Relaxed structures: Pm-3m Ti3InN(100) on Fm-3m SrS(100)

1 cell of Ti3InN(100) on 1 of SrS(100), with [001] along [011]; the film is strained by +2.0% and +2.0% in the plane and −2.0% along its normal. The learned potential PET-MAD placed the film on the substrate, for up to three pairs of terminations. DFT then relaxed up to 6 Å on each side of the interface, with the rest of the substrate held and the rest of the film rigid, and the same atoms of each slab alone.

The interface (3 In, 3 N, 6 S, 6 Sr and 9 Ti atoms), relaxed in r2SCAN+rVV10:
27
Lattice="4.2603 0 0 0 4.2603 0 0 0 40.96" pbc="T T F"
S 0.004 0.003 6.594
Sr 2.134 2.133 6.64
Sr 0.005 0.004 9.582
S 2.133 2.134 9.598
S 0 0 12.604
Sr 2.13 2.13 12.604
Sr 0 0 15.617
S 2.13 2.13 15.617
S 0 0.001 18.619
Sr 2.13 2.131 18.611
Sr 4.259 0.001 21.56
S 2.129 2.132 22.021
N 0 0 24.016
Ti 0.001 2.132 24.309
Ti 2.129 4.259 24.308
In 2.131 2.129 26.198
Ti 0.001 4.259 26.155
Ti 0.001 2.129 28.207
N 0 4.259 28.177
Ti 2.131 4.259 28.207
In 2.13 2.128 30.227
Ti 0.001 4.259 30.221
N 4.256 4.254 32.231
Ti 0 2.125 32.299
Ti 2.125 4.254 32.302
Ti 4.259 4.254 34.223
In 2.128 2.123 34.343

The strained slab of Pm-3m Ti3InN(100) alone (3 In, 3 N and 9 Ti atoms), relaxed in r2SCAN+rVV10:
15
Lattice="4.2603 0 0 0 4.2603 0 0 0 24" pbc="T T F"
N 0.005 4.241 6.839
Ti 0.005 2.111 7.098
Ti 2.135 4.242 7.097
In 2.135 2.112 9.001
Ti 0.005 4.242 9.008
Ti 0.006 2.115 11.021
N 0.005 4.245 11.029
Ti 2.136 4.243 11.021
In 2.135 2.113 13.065
Ti 0.007 4.244 13.059
Ti 0.005 2.11 15.137
N 0.001 4.239 15.069
Ti 2.131 4.239 15.14
Ti 0.004 4.239 17.061
In 2.134 2.108 17.181

The interface (3 In, 3 N, 6 S, 6 Sr and 9 Ti atoms), relaxed in r2SCAN+rVV10:
27
Lattice="4.2603 0 0 0 4.2603 0 0 0 43.2" pbc="T T F"
S 0.004 0.003 7.491
Sr 2.134 2.133 7.537
Sr 0.005 0.004 10.478
S 2.133 2.134 10.494
S 0 0 13.501
Sr 2.13 2.13 13.501
Sr 0 0 16.513
S 2.13 2.13 16.513
Sr 2.132 2.122 19.538
S 0.002 4.253 19.502
Sr 0.003 4.247 22.446
S 2.134 2.116 22.615
Ti 2.136 2.11 25.32
In 0.006 4.239 25.548
N 2.136 2.109 27.34
Ti 0.006 2.109 27.496
Ti 2.136 4.239 27.496
Ti 2.135 2.109 29.424
In 0.006 4.239 29.476
Ti 0.003 2.107 31.486
N 2.135 2.112 31.471
Ti 2.136 4.242 31.486
Ti 2.133 2.112 33.519
In 0.005 4.241 33.511
Ti 0.003 2.108 35.447
Ti 2.134 4.236 35.448
N 2.138 2.106 35.692

The strained slab of Pm-3m Ti3InN(100) alone (3 In, 3 N and 9 Ti atoms), relaxed in r2SCAN+rVV10:
15
Lattice="4.2603 0 0 0 4.2603 0 0 0 24" pbc="T T F"
In 0.009 4.249 6.803
Ti 2.141 2.119 6.911
Ti 0.008 2.12 8.933
N 2.138 2.12 8.887
Ti 2.139 4.25 8.934
Ti 2.138 2.121 10.931
In 0.009 4.251 10.947
Ti 0.006 2.119 12.981
N 2.139 2.124 12.966
Ti 2.14 4.254 12.98
Ti 2.137 2.123 15.014
In 0.008 4.253 15.006
Ti 0.006 2.12 16.942
Ti 2.137 4.247 16.942
N 2.141 2.118 17.186
